Relaxed point defects in Mg2SnPbO6 (R3)

Each is one defect in a periodic cell, named by the atoms that it adds and removes. Nearby atoms may have rearranged, and its site needn't be the most stable one. Unless it was free, the lattice is the bulk crystal's, which may come from another functional.

Li in place of one Mg atom (LiMg15O48Pb8Sn8, charge -1), loosely relaxed in r2SCAN:
80
Lattice="5.3511 9.2683 0 10.7021 0 0 0 6.1789 -9.444" pbc="T T T"
Mg 5.356 9.266 -9.125
Mg 10.707 9.257 -9.118
Mg 8.021 13.906 -9.119
Mg 13.392 13.908 -9.118
O 3.556 6.334 -8.322
O 8.902 6.337 -8.301
O 6.395 7.677 -8.303
O 11.745 7.664 -8.3
O 3.458 9.163 -8.303
O 8.797 9.177 -8.32
O 6.213 10.963 -8.304
O 11.562 10.965 -8.3
O 9.071 12.313 -8.298
O 14.417 12.292 -8.323
O 6.124 13.804 -8.302
O 11.486 13.796 -8.298
Sn 5.357 6.176 -7.392
Sn 8.033 10.815 -7.393
Sn 13.38 10.813 -7.393
Sn 10.709 6.175 -7.328
Pb 2.678 7.717 -6.726
Pb 8.037 7.721 -6.725
Pb 5.353 12.363 -6.727
Pb 10.705 12.358 -6.711
O 9.832 4.835 -5.963
O 1.602 6.093 -5.959
O 9.982 7.598 -5.955
O 4.499 4.869 -5.927
O 6.909 6.099 -5.927
O 4.65 7.57 -5.93
O 7.177 9.505 -5.932
O 12.538 9.506 -5.93
O 4.24 10.727 -5.93
O 9.592 10.725 -5.926
O 7.321 12.194 -5.927
O 12.677 12.206 -5.927
Mg 2.649 4.649 -4.994
Mg 8.06 4.651 -4.994
Mg 10.709 9.233 -4.994
Mg 5.356 9.267 -4.999
Mg 5.357 6.177 -4.399
Mg 8.031 10.815 -4.398
Mg 13.381 10.81 -4.399
Li 10.704 6.187 -4.322
O 3.551 3.234 -3.587
O 8.892 3.229 -3.581
O 11.792 4.544 -3.563
O 6.383 4.58 -3.588
O 3.468 6.08 -3.58
O 8.749 6.056 -3.563
O 6.212 7.88 -3.58
O 11.578 7.934 -3.564
O 9.062 9.225 -3.581
O 14.427 9.22 -3.58
O 6.13 10.706 -3.58
O 11.484 10.72 -3.589
Sn 5.359 3.086 -2.674
Sn 10.708 3.097 -2.671
Sn 8.037 7.719 -2.671
Sn 13.374 7.719 -2.672
Pb 2.666 4.633 -2.007
Pb 8.037 4.644 -2.008
Pb 5.356 9.268 -1.993
Pb 10.716 9.257 -2.007
O 4.514 1.773 -1.205
O 9.858 1.779 -1.207
O 1.565 2.998 -1.184
O 6.917 3.018 -1.202
O 4.637 4.472 -1.204
O 9.998 4.471 -1.193
O 7.172 6.415 -1.187
O 12.537 6.417 -1.194
O 4.238 7.643 -1.206
O 9.586 7.644 -1.194
O 7.321 9.11 -1.206
O 12.681 9.117 -1.185
Mg 2.68 1.536 -0.277
Mg 8.037 1.546 -0.277
Mg 5.35 6.181 -0.279
Mg 10.707 6.178 -0.284

Li in place of one Mg atom (LiMg15O48Pb8Sn8, charge +1), loosely relaxed in r2SCAN:
80
Lattice="5.3511 9.2683 0 10.7021 0 0 0 6.1789 -9.444" pbc="T T T"
Mg 10.664 9.213 -9.24
Mg 5.375 9.278 -9.127
Mg 8.054 13.908 -9.126
Mg 13.348 13.898 -9.006
O 11.857 11.077 -8.682
O 8.886 6.338 -8.293
O 3.536 6.364 -8.291
O 6.406 7.708 -8.29
O 11.729 7.704 -8.316
O 3.478 9.183 -8.309
O 8.833 9.163 -8.304
O 6.231 10.978 -8.296
O 9.07 12.312 -8.29
O 14.498 12.357 -8.263
O 6.149 13.835 -8.315
O 11.484 13.899 -8.201
Sn 10.709 6.197 -7.391
Sn 8.05 10.809 -7.4
Sn 13.512 10.844 -7.365
Sn 5.342 6.265 -7.34
Pb 10.67 12.491 -6.777
Pb 2.651 7.743 -6.744
Pb 8.052 7.74 -6.709
Pb 5.423 12.404 -6.716
O 12.507 9.559 -6.006
O 9.674 10.774 -6.004
O 12.641 12.213 -5.997
O 4.479 4.944 -5.869
O 9.871 4.887 -5.92
O 1.564 6.119 -5.913
O 6.905 6.165 -5.872
O 4.599 7.616 -5.881
O 10.017 7.582 -5.918
O 7.218 9.526 -5.918
O 4.277 10.783 -5.901
O 7.36 12.211 -5.906
Mg 2.668 4.649 -4.979
Mg 8.023 4.655 -5.017
Mg 5.378 9.304 -5.001
Mg 10.699 9.301 -5.022
Mg 5.351 6.176 -4.361
Mg 10.688 6.176 -4.395
Mg 8.025 10.819 -4.391
Mg 13.357 10.865 -4.422
O 3.546 3.236 -3.583
O 8.862 3.255 -3.631
O 6.379 4.566 -3.589
O 8.788 6.073 -3.592
O 6.171 7.888 -3.553
O 9.066 9.216 -3.613
O 14.431 9.303 -3.621
O 6.125 10.702 -3.589
O 11.491 10.666 -3.566
O 11.746 4.6 -3.536
O 3.385 6.071 -3.472
O 11.578 7.828 -3.542
Sn 13.426 7.837 -2.767
Sn 5.36 3.063 -2.674
Sn 10.66 3.067 -2.711
Sn 8.017 7.717 -2.686
Pb 2.657 4.529 -1.97
Pb 8.008 4.629 -2.005
Pb 10.659 9.239 -1.983
Pb 5.371 9.259 -1.969
O 9.791 1.722 -1.239
O 4.498 1.774 -1.207
O 1.52 2.902 -1.247
O 6.9 2.981 -1.212
O 9.942 4.385 -1.234
O 4.632 4.47 -1.2
O 7.155 6.408 -1.218
O 4.133 7.598 -1.22
O 9.524 7.663 -1.226
O 12.622 8.945 -1.174
O 7.311 9.103 -1.198
O 12.318 5.771 -0.367
Li 10.369 6.147 -0.394
Mg 2.68 1.526 -0.281
Mg 8 1.507 -0.271
Mg 5.349 6.179 -0.28

Li in place of one Mg atom (LiMg15O48Pb8Sn8, charge +3), loosely relaxed in r2SCAN:
80
Lattice="5.3511 9.2683 0 10.7021 0 0 0 6.1789 -9.444" pbc="T T T"
Li 11.416 12.334 -9.42
Mg 5.343 9.238 -9.119
Mg 13.448 13.932 -9.105
Mg 7.825 14.065 -9.101
Mg 10.793 9.159 -8.968
O 8.981 12.413 -8.514
O 8.844 9.229 -8.391
O 3.557 6.319 -8.329
O 8.919 6.375 -8.322
O 11.787 7.585 -8.306
O 6.418 7.667 -8.311
O 3.451 9.133 -8.318
O 6.215 10.943 -8.331
O 14.413 12.27 -8.297
O 6.048 13.79 -8.307
O 11.564 10.897 -8.213
O 11.578 13.777 -8.223
Sn 5.368 6.153 -7.416
Sn 7.984 10.735 -7.387
Sn 13.424 10.759 -7.357
Sn 10.694 6.163 -7.346
Pb 2.7 7.673 -6.72
Pb 8.019 7.673 -6.74
Pb 5.34 12.347 -6.74
Pb 10.806 12.345 -6.683
O 4.488 4.81 -5.987
O 9.586 10.744 -5.988
O 7.356 12.202 -6.023
O 9.854 4.853 -5.899
O 1.549 6.078 -5.907
O 6.912 6.082 -5.905
O 4.656 7.524 -5.947
O 9.975 7.564 -5.914
O 12.57 9.449 -5.906
O 7.215 9.459 -5.916
O 4.276 10.723 -5.89
O 12.737 12.151 -5.874
Mg 2.683 4.615 -5.033
Mg 8.031 4.62 -5.043
Mg 5.354 9.219 -5.022
Mg 10.736 9.245 -5.038
Mg 5.322 6.151 -4.439
Mg 10.7 6.167 -4.382
Mg 8.071 10.767 -4.425
Mg 13.376 10.786 -4.381
O 3.472 3.206 -3.588
O 6.347 4.535 -3.639
O 3.445 6.045 -3.622
O 6.142 7.861 -3.608
O 14.428 9.235 -3.553
O 6.194 10.627 -3.609
O 11.456 10.694 -3.619
O 8.912 3.289 -3.482
O 11.686 4.584 -3.538
O 8.806 6.045 -3.493
O 11.555 7.855 -3.542
O 9.102 9.141 -3.515
Sn 10.78 2.976 -2.772
Sn 5.293 3.049 -2.712
Sn 7.916 7.707 -2.721
Sn 13.415 7.697 -2.688
Pb 7.847 4.639 -2.073
Pb 2.683 4.642 -2.013
Pb 5.321 9.267 -1.973
Pb 10.777 9.265 -2.04
O 7.052 6.42 -1.267
O 4.509 1.718 -1.224
O 9.876 1.881 -1.22
O 6.905 2.981 -1.236
O 1.441 3.114 -1.17
O 4.642 4.411 -1.225
O 12.66 6.427 -1.227
O 4.25 7.66 -1.191
O 7.331 9.119 -1.241
O 12.685 9.106 -1.198
O 9.451 7.442 -1.028
O 9.582 6.11 -0.449
Mg 2.685 1.562 -0.287
Mg 8.043 1.563 -0.291
Mg 5.289 6.136 -0.28

Li in place of one Mg atom (LiMg15O48Pb8Sn8, charge +2, atomic moments summing to 0.9 μB), loosely relaxed in r2SCAN:
80
Lattice="5.3511 9.2683 0 10.7021 0 0 0 6.1789 -9.444" pbc="T T T"
Mg 5.39 9.268 -9.1
Mg 8.029 13.893 -9.092
Mg 13.365 13.895 -9.122
Mg 10.699 9.253 -9.009
O 3.445 9.198 -8.361
O 8.834 6.322 -8.305
O 6.376 7.677 -8.278
O 8.8 9.166 -8.276
O 6.231 10.978 -8.264
O 11.588 10.951 -8.317
O 9.082 12.296 -8.29
O 14.429 12.305 -8.337
O 6.13 13.825 -8.273
O 11.483 13.776 -8.314
O 3.521 6.332 -8.237
O 11.784 7.639 -8.237
Sn 5.38 6.152 -7.384
Sn 10.617 6.167 -7.401
Sn 8.049 10.814 -7.356
Sn 13.406 10.851 -7.401
Pb 2.746 7.811 -6.787
Pb 8.023 7.743 -6.69
Pb 5.378 12.329 -6.698
Pb 10.751 12.322 -6.742
O 9.832 4.821 -5.977
O 10.024 7.577 -5.981
O 4.604 4.838 -5.914
O 1.679 5.839 -5.931
O 6.919 6.117 -5.911
O 4.621 7.542 -5.893
O 7.178 9.508 -5.893
O 12.543 9.497 -5.945
O 4.243 10.699 -5.938
O 9.601 10.749 -5.898
O 7.335 12.186 -5.864
O 12.7 12.19 -5.924
Mg 2.932 4.481 -5.006
Mg 8.04 4.645 -4.986
Mg 5.352 9.262 -4.977
Mg 10.713 9.271 -5.003
O 11.792 5.457 -4.72
Mg 5.385 6.167 -4.379
Mg 8.018 10.777 -4.363
Mg 13.381 10.799 -4.407
Li 10.33 6.612 -4.289
O 8.922 3.227 -3.587
O 6.375 4.558 -3.576
O 3.414 6.004 -3.553
O 6.192 7.882 -3.558
O 11.56 7.966 -3.585
O 9.058 9.197 -3.579
O 14.429 9.208 -3.554
O 11.482 10.717 -3.602
O 3.481 3.252 -3.493
O 8.682 6.06 -3.54
O 6.119 10.731 -3.55
Sn 5.379 3.055 -2.66
Sn 13.344 7.706 -2.698
Sn 8.012 7.736 -2.632
Sn 10.575 2.915 -2.513
Pb 7.995 4.666 -1.99
Pb 5.324 9.154 -1.96
Pb 10.713 9.253 -2.002
Pb 2.807 4.64 -1.848
O 1.546 3.042 -1.254
O 10.015 4.452 -1.252
O 12.467 6.347 -1.273
O 4.518 1.768 -1.202
O 6.95 2.999 -1.201
O 4.735 4.459 -1.158
O 7.165 6.433 -1.157
O 4.188 7.559 -1.203
O 9.571 7.652 -1.18
O 7.292 9.118 -1.181
O 12.666 9.068 -1.188
O 9.87 1.674 -1.077
Mg 2.691 1.522 -0.309
Mg 10.677 6.17 -0.286
Mg 7.995 1.512 -0.244
Mg 5.378 6.18 -0.23
